Relaxed structures from a DFT study of these cases:
- the reaction N-H* + HfCp(NMe2)3 → N-Hf(C5H5)(NMe2)2* + HNMe2 (HfCp(NMe2)3 = (cyclopentadienyl)tris(dimethylamido)hafnium) at a full inhibitor layer of acetic acid (bound by AcOH + NH2* → C2H3O2* + NH3; 4.3 per nm²), less one molecule per cell, on amorphous Si3N4 with 4.3 NH2 and 4.3 NH per nm²
- (cyclopentadienyl)tris(dimethylamido)hafnium adsorbed on a full inhibitor layer of acetic acid (bound by AcOH + NH2* → C2H3O2* + NH3; 4.3 per nm²), less one molecule per cell, on amorphous Si3N4 with 4.3 NH2 and 4.3 NH per nm²
- the reaction [C2H3O2]* + HfCp(NMe2)3 → NMe2* + [C2H3O2]Hf(C5H5)(NMe2)2 (HfCp(NMe2)3 = (cyclopentadienyl)tris(dimethylamido)hafnium) at a full inhibitor layer of acetic acid (bound by AcOH + NH2* → C2H3O2* + NH3; 4.3 per nm²) on amorphous Si3N4 with 4.3 NH2 and 4.3 NH per nm²
- the reaction [C2H3O2]* + HfCp(NMe2)3 → NMe2* + [C2H3O2]Hf(C5H5)(NMe2)2 (HfCp(NMe2)3 = (cyclopentadienyl)tris(dimethylamido)hafnium) at a full inhibitor layer of acetic acid (bound by AcOH + NH2* → C2H3O2* + NH3; 4.3 per nm²), less one molecule per cell, on amorphous Si3N4 with 4.3 NH2 and 4.3 NH per nm²
- the reaction N-H* + HfCp(NMe2)3 → N-Hf(C5H5)(NMe2)2* + HNMe2 (HfCp(NMe2)3 = (cyclopentadienyl)tris(dimethylamido)hafnium) at a full inhibitor layer of acetic acid (bound by AcOH + NH2* → C2H3O2* + NH3; 4.3 per nm²) on amorphous Si3N4 with 4.3 NH2 and 4.3 NH per nm²
- (cyclopentadienyl)tris(dimethylamido)hafnium adsorbed on a full inhibitor layer of acetic acid (bound by AcOH + NH2* → C2H3O2* + NH3; 4.3 per nm²) on amorphous Si3N4 with 4.3 NH2 and 4.3 NH per nm²

They can include metastable forms and reference structures, such as a clean host or a free molecule. Learned potentials proposed many of the starting structures, and made any amorphous part.

A slab (C8H32N42O8Si31), relaxed in r2SCAN+rVV10 with the first 39 atoms held:
121
Lattice="10.7284 0 0 0.5929 10.8538 0 0 0 25" pbc="T T F"
H 2.188 4.547 6
H 5.754 2.33 6.18
H 10.494 4.261 6.169
H 3.997 7.335 6.398
H 6.981 8.052 6.418
H 3.483 2.948 6.589
H 6.258 10.457 6.727
H 5.228 4.859 6.786
Si 1.007 4.577 6.898
H 1.956 8.568 7.009
H 10.335 1.802 7.179
N 3.734 6.919 7.282
Si 5.192 1.868 7.478
N 3.711 2.662 7.536
N 8.811 6.255 7.483
H 2.967 10.382 7.474
N 5.474 0.144 7.553
H 8.732 0.884 7.606
H 11.187 8.916 7.608
N 0.959 6.191 7.706
Si 7.428 7.49 7.714
N 8.138 0.096 7.828
Si 4.791 5.75 7.882
Si 2.231 7.385 7.867
N 10.335 8.554 8.019
N 1.193 3.546 8.275
Si 10.277 6.88 8.401
N 3.258 10.443 8.433
Si 10.619 2.415 8.501
N 6.178 6.616 8.522
Si 6.697 0.455 8.707
N 6.376 2.136 8.839
Si 2.889 3.427 8.774
Si 9.291 9.658 8.783
Si 8.696 4.95 8.914
N 7.897 8.588 8.904
N 9.094 3.269 8.985
N 3.942 4.813 9.137
N 2.371 7.853 9.543
Si 2.26 0.795 9.616
N 0.54 1.139 9.562
Si 3.483 9.261 9.634
Si 7.493 3.035 9.837
N 9.796 5.962 9.787
N 7.27 4.742 9.881
N 3.079 2.266 9.998
N 4.978 8.634 10.023
Si 6.637 8.918 10.034
Si 6.421 6.197 10.211
N 7.103 10.53 10.34
N 9.643 10.517 10.313
Si 3.934 5.09 10.829
N 3.416 10.559 10.811
Si 10.519 0.269 10.898
Si 1.966 7.07 11.105
N 7.051 7.582 11.077
N 5.013 6.289 11.24
N 2.307 5.341 11.284
Si 10.041 5.739 11.444
N 7.756 2.484 11.466
Si 8.424 10.317 11.511
Si 3.666 2.453 11.616
N 4.658 3.796 11.639
Si 4.699 7.94 11.636
N 0.961 9.685 11.614
N 11.11 7.052 11.743
N 10.525 4.101 11.804
N 3.033 7.995 12.146
N 4.743 1.261 12.196
N 10.482 1.363 12.268
Si 9.401 2.762 12.33
Si 1.438 4.229 12.32
Si 4.376 10.707 12.261
Si 10.642 8.567 12.427
N 8.962 8.847 12.367
Si 6.45 1.73 12.505
N 8.717 5.997 12.502
Si 7.945 7.487 12.494
N 2.225 2.701 12.572
H 4.904 4.103 12.577
N 5.264 9.278 12.605
Si 2.135 9.364 12.846
N 7.355 0.351 12.872
Si 1.269 1.388 13.191
N 2.932 10.84 13.317
H 8.779 5.514 13.394
H 5.685 9.183 13.517
O 6.223 2.775 13.816
H 7.987 10.775 13.782
N 8.949 3.03 13.94
O 1.315 4.923 13.87
O 7.001 7.573 13.884
N 0.865 8.794 13.872
H 8.19 3.647 14.176
O 3.51 5.159 14.285
C 2.35 5.283 14.632
H 0.967 8.113 14.609
O 0.713 1.793 14.699
H 9.639 2.966 14.674
C 5.968 2.262 15.041
C 6.975 6.796 14.989
O 5.804 1.077 15.227
H 3.278 2.51 15.156
O 7.778 5.92 15.207
H 4.902 6.932 15.348
H 2.976 0.915 15.798
C 1.297 2.237 15.836
H 5.195 4.084 15.805
H 0.965 6.318 15.909
C 5.831 7.16 15.88
C 2.761 1.972 15.956
C 1.923 5.803 15.97
C 5.918 3.318 16.094
H 5.846 8.231 16.091
H 6.89 3.812 16.163
H 2.695 6.439 16.398
H 1.762 4.943 16.628
O 0.624 2.809 16.654
H 5.877 6.589 16.804
H 3.125 2.302 16.924
H 5.656 2.874 17.05

A slab (C19H55HfN45O8Si31), relaxed in r2SCAN+rVV10 with the first 39 atoms held:
159
Lattice="10.7284 0 0 0.5929 10.8538 0 0 0 30" pbc="T T F"
H 2.188 4.547 6
H 5.754 2.33 6.18
H 10.494 4.261 6.169
H 3.997 7.335 6.398
H 6.981 8.052 6.417
H 3.483 2.948 6.589
H 6.258 10.457 6.727
H 5.228 4.859 6.786
Si 1.007 4.577 6.898
H 1.956 8.568 7.009
H 10.335 1.802 7.178
N 3.734 6.919 7.282
Si 5.192 1.868 7.478
N 3.711 2.662 7.536
N 8.811 6.255 7.483
H 2.967 10.382 7.474
N 5.474 0.144 7.553
H 8.732 0.884 7.606
H 11.187 8.916 7.608
N 0.959 6.191 7.706
Si 7.428 7.49 7.714
N 8.138 0.096 7.828
Si 4.791 5.75 7.882
Si 2.231 7.385 7.867
N 10.335 8.554 8.019
N 1.193 3.546 8.275
Si 10.277 6.88 8.401
N 3.258 10.443 8.433
Si 10.619 2.415 8.501
N 6.178 6.616 8.522
Si 6.697 0.455 8.707
N 6.376 2.136 8.839
Si 2.889 3.427 8.774
Si 9.291 9.658 8.783
Si 8.696 4.95 8.914
N 7.897 8.588 8.904
N 9.094 3.269 8.985
N 3.942 4.813 9.137
N 2.371 7.853 9.543
Si 2.241 0.792 9.611
N 0.522 1.128 9.578
Si 3.462 9.267 9.643
Si 7.488 3.037 9.836
N 9.823 5.956 9.789
N 7.267 4.744 9.876
N 3.085 2.249 9.968
N 4.958 8.653 10.049
Si 6.619 8.92 10.02
Si 6.419 6.204 10.209
N 7.115 10.522 10.332
N 9.662 10.46 10.329
Si 3.94 5.104 10.825
N 3.367 10.562 10.818
Si 10.53 0.222 10.935
N 7.056 7.594 11.049
Si 1.943 7.102 11.138
N 5.012 6.306 11.244
N 2.306 5.364 11.251
N 7.752 2.476 11.467
Si 10.049 5.744 11.457
Si 8.434 10.251 11.506
Si 3.692 2.445 11.562
N 4.688 3.787 11.591
Si 4.66 7.951 11.661
N 0.931 9.663 11.74
N 10.555 4.11 11.841
N 11.102 7.051 11.839
N 4.734 1.237 12.146
N 3.004 8.011 12.2
N 10.481 1.363 12.278
Si 9.41 2.772 12.317
Si 1.484 4.234 12.285
Si 4.334 10.7 12.261
N 8.67 5.947 12.435
N 8.947 8.801 12.441
Si 6.436 1.674 12.454
N 2.249 2.694 12.501
H 4.924 4.091 12.534
Si 7.919 7.442 12.467
Si 10.642 8.552 12.62
N 5.253 9.285 12.622
N 7.364 0.322 12.84
Si 2.078 9.357 13.015
Si 1.289 1.417 13.16
H 8.498 5.256 13.16
N 2.323 0.011 13.342
H 5.574 9.192 13.576
H 7.787 10.663 13.69
O 6.243 2.575 13.885
N 8.953 3.187 13.891
O 1.581 4.889 13.86
O 3.813 5.205 13.929
O 6.97 7.508 13.863
N 0.849 8.782 14.117
H 7.995 3.265 14.185
H 9.247 0.337 14.372
C 2.717 5.272 14.445
H 10.792 6.471 14.415
O 0.768 1.973 14.65
H 9.612 3.089 14.648
O 6.942 5.394 14.658
H 9.111 6.918 14.71
H 3.341 2.861 14.819
C 6.637 6.554 14.759
C 5.949 1.92 15.03
O 5.574 0.769 15.051
C 9.958 6.363 15.095
H 8.209 9.163 15.09
H 9.679 5.31 15.176
H 3.31 8.751 15.223
C 9.001 0.035 15.376
H 4.829 7.292 15.486
H 3.14 1.318 15.604
C 2.9 2.377 15.693
C 1.423 2.552 15.67
H 2.152 6.836 15.7
H 4.232 10.176 15.724
C 2.507 5.808 15.822
C 8.73 9.833 15.759
C 5.836 7.134 15.873
H 5.786 3.763 16.096
C 3.5 9.428 16.063
C 6.177 2.758 16.246
H 6.221 8.108 16.178
H 7.258 2.857 16.387
H 1.769 5.212 16.356
H 3.445 5.82 16.369
N 10.285 6.952 16.393
Hf 11.089 9.212 16.366
O 0.786 3.162 16.502
C 9.503 0.631 16.555
H 10.171 1.474 16.609
H 3.311 2.795 16.607
N 2.277 10.001 16.564
H 5.789 6.446 16.714
H 0.393 6.493 16.742
H 4.003 8.837 16.849
H 8.277 6.994 16.999
H 5.751 2.267 17.116
C 8.71 9.779 17.171
C 9.223 6.585 17.349
H 9.126 5.495 17.399
H 2.828 0.582 17.619
C 9.553 10.8 17.659
H 2.46 7.746 17.756
H 8.154 9.08 17.775
C 2.578 10.749 17.775
H 1.13 0.485 18.106
H 9.447 6.984 18.332
N 0.62 8.568 18.378
C 1.76 7.703 18.593
H 2.861 10.085 18.606
H 9.173 0.164 18.693
H 1.466 6.643 18.729
H 2.323 7.974 19.5
H 9.644 9.101 19.517
C 10.625 8.644 19.627
H 10.467 7.647 20.075
H 11.184 9.224 20.381

A slab (C17H48HfN44O8Si31), relaxed in r2SCAN+rVV10 with the first 39 atoms held:
149
Lattice="10.7284 0 0 0.5929 10.8538 0 0 0 30" pbc="T T F"
H 2.188 4.547 6
H 5.754 2.33 6.18
H 10.494 4.261 6.169
H 3.997 7.335 6.398
H 6.981 8.052 6.417
H 3.483 2.948 6.589
H 6.258 10.457 6.727
H 5.228 4.859 6.786
Si 1.007 4.577 6.898
H 1.956 8.568 7.009
H 10.335 1.802 7.178
N 3.734 6.919 7.282
Si 5.192 1.868 7.478
N 3.711 2.662 7.536
N 8.811 6.255 7.483
H 2.967 10.382 7.474
N 5.474 0.144 7.553
H 8.732 0.884 7.606
H 11.187 8.916 7.608
N 0.959 6.191 7.706
Si 7.428 7.49 7.714
N 8.138 0.096 7.828
Si 4.791 5.75 7.882
Si 2.231 7.385 7.867
N 10.335 8.554 8.019
N 1.193 3.546 8.275
Si 10.277 6.88 8.401
N 3.258 10.443 8.433
Si 10.619 2.415 8.501
N 6.178 6.616 8.522
Si 6.697 0.455 8.707
N 6.376 2.136 8.839
Si 2.889 3.427 8.774
Si 9.291 9.658 8.783
Si 8.696 4.95 8.914
N 7.897 8.588 8.904
N 9.094 3.269 8.985
N 3.942 4.813 9.137
N 2.371 7.853 9.543
Si 2.254 0.795 9.612
N 0.534 1.139 9.563
Si 3.471 9.264 9.64
Si 7.49 3.035 9.84
N 9.813 5.953 9.791
N 7.27 4.743 9.883
N 3.081 2.258 9.983
N 4.966 8.643 10.041
Si 6.626 8.914 10.026
Si 6.417 6.198 10.21
N 7.099 10.524 10.33
N 9.641 10.514 10.313
Si 3.937 5.09 10.831
N 3.396 10.563 10.814
Si 10.52 0.259 10.9
Si 1.96 7.078 11.115
N 7.052 7.582 11.062
N 5.009 6.295 11.242
N 2.307 5.348 11.272
N 7.752 2.483 11.476
Si 10.058 5.744 11.459
Si 8.42 10.302 11.495
Si 3.676 2.446 11.588
N 4.681 3.783 11.611
N 0.951 9.674 11.615
Si 4.676 7.942 11.65
N 11.111 7.064 11.775
N 10.554 4.115 11.856
N 4.734 1.245 12.168
N 3.013 8.003 12.169
N 10.477 1.365 12.268
Si 9.408 2.776 12.333
Si 1.477 4.243 12.342
Si 4.355 10.699 12.262
N 8.946 8.837 12.376
Si 6.433 1.705 12.481
N 2.24 2.691 12.545
N 8.729 6.001 12.497
Si 7.933 7.47 12.479
Si 10.633 8.576 12.472
H 4.897 4.096 12.557
N 5.259 9.276 12.619
N 7.363 0.348 12.854
Si 2.093 9.361 12.888
Si 1.274 1.399 13.17
H 8.568 5.344 13.253
N 2.913 10.837 13.329
H 5.576 9.172 13.573
H 7.778 10.672 13.693
O 6.23 2.641 13.879
N 8.946 3.117 13.925
O 1.518 4.875 13.923
O 7.004 7.554 13.882
O 3.755 5.135 13.98
N 0.824 8.806 13.953
H 8.038 3.476 14.166
H 9.644 3.287 14.632
C 2.682 5.13 14.555
O 0.725 1.845 14.68
H 8.912 0.712 14.781
O 7.13 5.493 14.795
C 6.723 6.627 14.824
C 5.932 2.008 15.037
H 3.3 2.548 14.989
H 9.868 6.532 15.048
H 8.157 9.213 14.99
O 5.603 0.843 15.08
H 4.821 7.219 15.461
C 8.812 0.096 15.663
H 3.053 0.969 15.687
H 2.873 8.389 15.662
C 2.834 2.027 15.83
C 1.362 2.25 15.795
C 8.695 9.723 15.775
C 5.83 7.186 15.881
C 2.53 5.401 16.003
Hf 11.058 9.12 15.963
H 5.561 3.839 16.056
H 10.412 5.259 16.137
H 1.925 6.31 16.14
C 10.019 6.286 16.105
H 6.119 8.203 16.148
C 6.081 2.896 16.227
H 3.951 9.661 16.245
H 7.139 3.142 16.347
H 1.96 4.61 16.489
H 3.507 5.506 16.467
C 3.116 9.007 16.538
H 9.033 6.266 16.599
O 0.723 2.765 16.682
N 10.927 7.222 16.734
H 3.244 2.386 16.769
H 5.826 6.538 16.754
C 9.384 0.371 16.921
N 1.96 9.766 16.981
H 9.989 1.234 17.148
H 5.722 2.385 17.116
C 8.82 9.262 17.108
H 3.48 8.324 17.321
H 8.41 8.345 17.505
C 9.623 10.182 17.811
H 2.563 0.317 18.006
C 0.385 6.909 18.132
C 2.277 10.531 18.164
H 0.782 5.891 18.263
H 0.852 0.316 18.452
H 1.083 7.611 18.593
H 10.166 6.953 18.696
H 9.931 10.091 18.843
H 2.517 9.87 19.011

A slab (C8H32N42O8Si31), relaxed in r2SCAN+rVV10 with the first 39 atoms held:
121
Lattice="10.7284 0 0 0.5929 10.8538 0 0 0 25" pbc="T T F"
H 2.188 4.547 6
H 5.754 2.33 6.18
H 10.494 4.261 6.169
H 3.997 7.335 6.398
H 6.981 8.052 6.418
H 3.483 2.948 6.589
H 6.258 10.457 6.727
H 5.228 4.859 6.786
Si 1.007 4.577 6.898
H 1.956 8.568 7.009
H 10.335 1.802 7.179
N 3.734 6.919 7.282
Si 5.192 1.868 7.478
N 3.711 2.662 7.536
N 8.811 6.255 7.483
H 2.967 10.382 7.474
N 5.474 0.144 7.553
H 8.732 0.884 7.606
H 11.187 8.916 7.608
N 0.959 6.191 7.706
Si 7.428 7.49 7.714
N 8.138 0.096 7.828
Si 4.791 5.75 7.882
Si 2.231 7.385 7.867
N 10.335 8.554 8.019
N 1.193 3.546 8.275
Si 10.277 6.88 8.401
N 3.258 10.443 8.433
Si 10.619 2.415 8.501
N 6.178 6.616 8.522
Si 6.697 0.455 8.707
N 6.376 2.136 8.839
Si 2.889 3.427 8.774
Si 9.291 9.658 8.783
Si 8.696 4.95 8.914
N 7.897 8.588 8.904
N 9.094 3.269 8.985
N 3.942 4.813 9.137
N 2.371 7.853 9.543
Si 2.258 0.796 9.617
N 0.538 1.146 9.573
Si 3.479 9.263 9.638
Si 7.491 3.032 9.839
N 9.798 5.96 9.782
N 7.272 4.741 9.889
N 3.089 2.261 9.987
N 4.977 8.642 10.026
Si 6.635 8.919 10.033
Si 6.422 6.199 10.213
N 7.107 10.529 10.341
N 9.649 10.518 10.317
Si 3.937 5.087 10.83
N 3.403 10.561 10.815
Si 10.52 0.276 10.914
Si 1.968 7.067 11.102
N 7.042 7.589 11.081
N 5.012 6.289 11.239
N 2.309 5.34 11.277
Si 10.037 5.743 11.441
N 7.752 2.459 11.468
Si 8.43 10.317 11.508
Si 3.665 2.449 11.606
N 4.661 3.791 11.639
Si 4.702 7.943 11.637
N 0.947 9.693 11.644
N 11.108 7.053 11.728
N 10.528 4.102 11.782
N 3.033 7.995 12.143
N 4.735 1.252 12.185
N 10.468 1.371 12.289
Si 9.407 2.792 12.31
Si 1.441 4.222 12.302
Si 4.355 10.706 12.272
Si 10.636 8.554 12.43
N 8.954 8.844 12.374
Si 6.436 1.708 12.491
N 2.219 2.692 12.541
N 8.727 6.011 12.502
Si 7.932 7.484 12.504
H 4.895 4.097 12.581
N 5.26 9.283 12.611
N 7.384 0.362 12.889
Si 2.13 9.351 12.858
Si 1.271 1.406 13.22
H 8.611 5.357 13.271
N 2.913 10.834 13.33
H 5.593 9.163 13.558
H 7.795 10.664 13.716
O 6.242 2.713 13.843
N 9.002 3.274 13.882
O 1.278 4.894 13.855
O 6.977 7.564 13.883
N 0.869 8.737 13.881
H 8.083 3.239 14.283
O 3.47 5.103 14.275
H 9.668 3.771 14.456
H 0.995 7.983 14.543
H 9.357 0.573 14.69
O 0.93 1.944 14.74
C 2.316 5.143 14.658
C 5.801 2.166 15.011
C 6.874 6.755 14.966
O 5.599 0.98 15.129
O 7.627 5.84 15.186
H 4.795 6.848 15.281
C 9.899 0.554 15.639
H 11.114 10.511 15.618
C 10.753 1.77 15.739
H 4.882 3.92 15.746
C 5.705 7.137 15.817
H 5.68 8.215 15.978
C 5.626 3.192 16.078
C 1.897 5.44 16.061
H 0.99 6.044 16.083
H 6.556 3.746 16.219
H 9.203 0.522 16.473
H 1.636 4.488 16.533
O 10.712 2.581 16.628
H 2.703 5.92 16.609
H 5.745 6.608 16.765
H 5.315 2.714 17.002

A slab (C8H32N42O8Si31), relaxed in r2SCAN+rVV10 with the first 39 atoms held:
121
Lattice="10.7284 0 0 0.5929 10.8538 0 0 0 25" pbc="T T F"
H 2.188 4.547 6
H 5.754 2.33 6.18
H 10.494 4.261 6.169
H 3.997 7.335 6.398
H 6.981 8.052 6.418
H 3.483 2.948 6.589
H 6.258 10.457 6.727
H 5.228 4.859 6.786
Si 1.007 4.577 6.898
H 1.956 8.568 7.009
H 10.335 1.802 7.179
N 3.734 6.919 7.282
Si 5.192 1.868 7.478
N 3.711 2.662 7.536
N 8.811 6.255 7.483
H 2.967 10.382 7.474
N 5.474 0.144 7.553
H 8.732 0.884 7.606
H 11.187 8.916 7.608
N 0.959 6.191 7.706
Si 7.428 7.49 7.714
N 8.138 0.096 7.828
Si 4.791 5.75 7.882
Si 2.231 7.385 7.867
N 10.335 8.554 8.019
N 1.193 3.546 8.275
Si 10.277 6.88 8.401
N 3.258 10.443 8.433
Si 10.619 2.415 8.501
N 6.178 6.616 8.522
Si 6.697 0.455 8.707
N 6.376 2.136 8.839
Si 2.889 3.427 8.774
Si 9.291 9.658 8.783
Si 8.696 4.95 8.914
N 7.897 8.588 8.904
N 9.094 3.269 8.985
N 3.942 4.813 9.137
N 2.371 7.853 9.543
Si 2.262 0.796 9.618
N 0.54 1.143 9.569
Si 3.486 9.26 9.633
Si 7.493 3.032 9.835
N 9.791 5.968 9.788
N 7.271 4.74 9.882
N 3.077 2.269 10.002
N 4.982 8.634 10.023
Si 6.641 8.915 10.038
Si 6.421 6.194 10.211
N 7.107 10.528 10.343
N 9.646 10.52 10.317
Si 3.93 5.089 10.829
N 3.422 10.559 10.808
Si 10.522 0.272 10.906
Si 1.964 7.066 11.102
N 7.056 7.576 11.078
N 5.012 6.288 11.238
N 2.3 5.337 11.275
Si 10.035 5.742 11.444
N 7.759 2.473 11.456
Si 8.427 10.326 11.513
Si 3.663 2.454 11.622
N 4.652 3.799 11.643
Si 4.7 7.938 11.634
N 0.962 9.683 11.613
N 11.108 7.054 11.745
N 10.514 4.103 11.793
N 3.034 7.989 12.144
N 4.747 1.262 12.187
N 10.491 1.357 12.289
Si 9.418 2.761 12.337
Si 1.427 4.229 12.315
Si 4.384 10.706 12.256
Si 10.641 8.57 12.427
N 8.96 8.852 12.371
Si 6.456 1.735 12.501
N 8.719 5.997 12.516
Si 7.944 7.489 12.499
N 2.219 2.706 12.581
H 4.901 4.108 12.579
N 5.274 9.275 12.6
Si 2.142 9.359 12.834
N 7.376 0.367 12.883
Si 1.289 1.39 13.215
N 2.942 10.826 13.309
H 8.817 5.548 13.422
H 5.646 9.17 13.533
O 6.237 2.767 13.822
H 7.943 10.747 13.773
O 1.306 4.946 13.853
O 7.004 7.575 13.893
N 0.87 8.796 13.874
N 9.065 3.071 13.963
H 8.284 3.658 14.21
O 3.502 5.19 14.247
H 9.17 2.309 14.627
C 2.343 5.289 14.605
H 0.968 8.094 14.593
O 0.915 1.749 14.784
C 5.808 2.256 15
C 6.962 6.791 14.99
O 5.588 1.076 15.155
O 7.765 5.917 15.219
H 4.892 6.776 15.346
C 0.326 0.958 15.721
H 4.938 4.053 15.704
O 9.859 0.903 15.845
C 5.793 7.128 15.859
C 5.663 3.31 16.046
C 1.942 5.792 15.963
H 0.876 5.994 16.022
H 5.714 8.207 15.994
H 2.656 10.618 15.978
H 6.612 3.835 16.173
H 2.526 6.677 16.217
C 1.315 0.26 16.598
H 2.19 5.019 16.695
H 5.882 6.626 16.818
H 5.345 2.861 16.983
H 1.842 1.01 17.191
H 1.401 10.414 17.254

A slab (C19H55HfN45O8Si31), relaxed in r2SCAN+rVV10 with the first 39 atoms held:
159
Lattice="10.7284 0 0 0.5929 10.8538 0 0 0 30" pbc="T T F"
H 2.188 4.547 6
H 5.754 2.33 6.18
H 10.494 4.261 6.169
H 3.997 7.335 6.398
H 6.981 8.052 6.418
H 3.483 2.948 6.589
H 6.258 10.457 6.727
H 5.228 4.859 6.786
Si 1.007 4.577 6.898
H 1.956 8.568 7.009
H 10.335 1.802 7.178
N 3.734 6.919 7.282
Si 5.192 1.868 7.478
N 3.711 2.662 7.536
N 8.811 6.255 7.483
H 2.967 10.382 7.474
N 5.474 0.144 7.553
H 8.732 0.884 7.606
H 11.187 8.916 7.608
N 0.959 6.191 7.706
Si 7.428 7.49 7.714
N 8.138 0.096 7.828
Si 4.791 5.75 7.882
Si 2.231 7.385 7.867
N 10.335 8.554 8.019
N 1.193 3.546 8.275
Si 10.277 6.88 8.401
N 3.258 10.443 8.433
Si 10.619 2.415 8.501
N 6.178 6.616 8.522
Si 6.697 0.455 8.707
N 6.376 2.136 8.839
Si 2.889 3.427 8.774
Si 9.291 9.658 8.783
Si 8.696 4.95 8.914
N 7.897 8.588 8.904
N 9.094 3.269 8.985
N 3.942 4.813 9.137
N 2.371 7.853 9.543
Si 2.256 0.794 9.624
N 0.535 1.145 9.574
Si 3.49 9.259 9.63
Si 7.494 3.033 9.838
N 9.79 5.963 9.786
N 7.27 4.741 9.88
N 3.057 2.277 10.018
N 4.982 8.621 10.015
Si 6.638 8.917 10.038
Si 6.421 6.193 10.208
N 7.102 10.529 10.348
N 9.644 10.52 10.322
Si 3.935 5.083 10.827
N 3.427 10.553 10.804
Si 10.52 0.283 10.921
Si 1.967 7.058 11.086
N 7.06 7.574 11.075
N 2.3 5.329 11.249
N 5.017 6.281 11.24
Si 10.035 5.741 11.439
N 7.755 2.49 11.466
Si 8.422 10.316 11.519
Si 3.634 2.457 11.647
Si 4.699 7.931 11.632
N 0.963 9.685 11.604
N 4.641 3.793 11.653
N 11.11 7.051 11.719
N 10.515 4.11 11.815
N 3.032 7.975 12.136
N 4.73 1.263 12.19
N 10.491 1.357 12.313
Si 9.425 2.754 12.333
Si 1.435 4.239 12.308
Si 4.375 10.7 12.261
Si 10.648 8.562 12.399
N 8.97 8.845 12.373
Si 6.44 1.722 12.492
N 8.722 5.995 12.518
Si 7.95 7.487 12.49
N 2.202 2.721 12.637
H 4.897 4.114 12.582
N 5.263 9.269 12.592
Si 2.145 9.35 12.818
N 7.307 0.321 12.877
Si 1.281 1.379 13.333
N 2.94 10.806 13.302
H 8.837 5.561 13.428
H 5.741 9.207 13.478
H 7.656 0.137 13.812
O 6.247 2.728 13.84
O 1.347 5.096 13.792
O 6.997 7.563 13.881
N 0.871 8.758 13.853
N 9.087 3.055 13.976
H 8.3 3.65 14.197
O 3.553 5.275 14.166
C 2.4 5.462 14.505
H 0.985 8 14.508
H 9.054 2.234 14.573
N 0.956 1.554 15.015
C 5.697 2.258 14.986
C 6.985 6.822 15
O 5.415 1.098 15.162
H 0.485 3.595 15.18
H 8.852 8.984 15.168
O 7.833 6 15.274
H 4.926 6.659 15.356
H 1.574 10.343 15.459
O 8.439 0.626 15.638
C 0.972 2.805 15.741
H 4.6 3.927 15.65
C 2.043 6.124 15.81
C 5.79 7.122 15.845
C 1.218 0.443 15.922
H 0.965 6.204 15.947
H 2.509 7.11 15.855
H 5.612 8.197 15.898
H 1.998 3.116 16.009
C 5.472 3.355 15.977
H 6.314 4.048 15.988
C 9.049 9.158 16.222
H 2.265 0.423 16.263
H 9.976 8.658 16.508
C 9.172 10.629 16.497
H 9.112 3.835 16.588
H 2.468 5.532 16.622
H 0.416 2.679 16.677
H 0.572 0.556 16.801
H 5.913 6.697 16.839
H 8.251 8.737 16.839
H 5.296 2.932 16.964
H 7.931 2.727 17.277
C 8.573 3.587 17.51
O 8.854 0.058 17.753
H 7.921 4.435 17.759
H 0.267 4.598 17.97
N 9.487 3.277 18.607
C 10.386 4.374 18.857
H 9.829 5.29 19.101
H 1.396 10.299 19.141
Hf 9.043 1.421 19.227
H 5.44 0.375 19.468
H 5.411 2.864 19.514
H 1.448 1.983 19.683
H 0.329 4.151 19.685
N 7.105 1.635 19.783
H 7.536 10.391 19.848
C 0.35 0.066 19.899
H 6.927 3.719 19.855
C 6.354 0.431 20.076
C 6.348 2.826 20.089
C 0.685 1.405 20.183
H 10.095 9.592 20.746
C 10.59 10.552 20.738
H 6.054 0.376 21.134
C 10.542 1.87 21.201
H 6.072 2.869 21.154
C 9.673 0.811 21.552
H 10.536 2.86 21.632
H 8.892 0.849 22.295
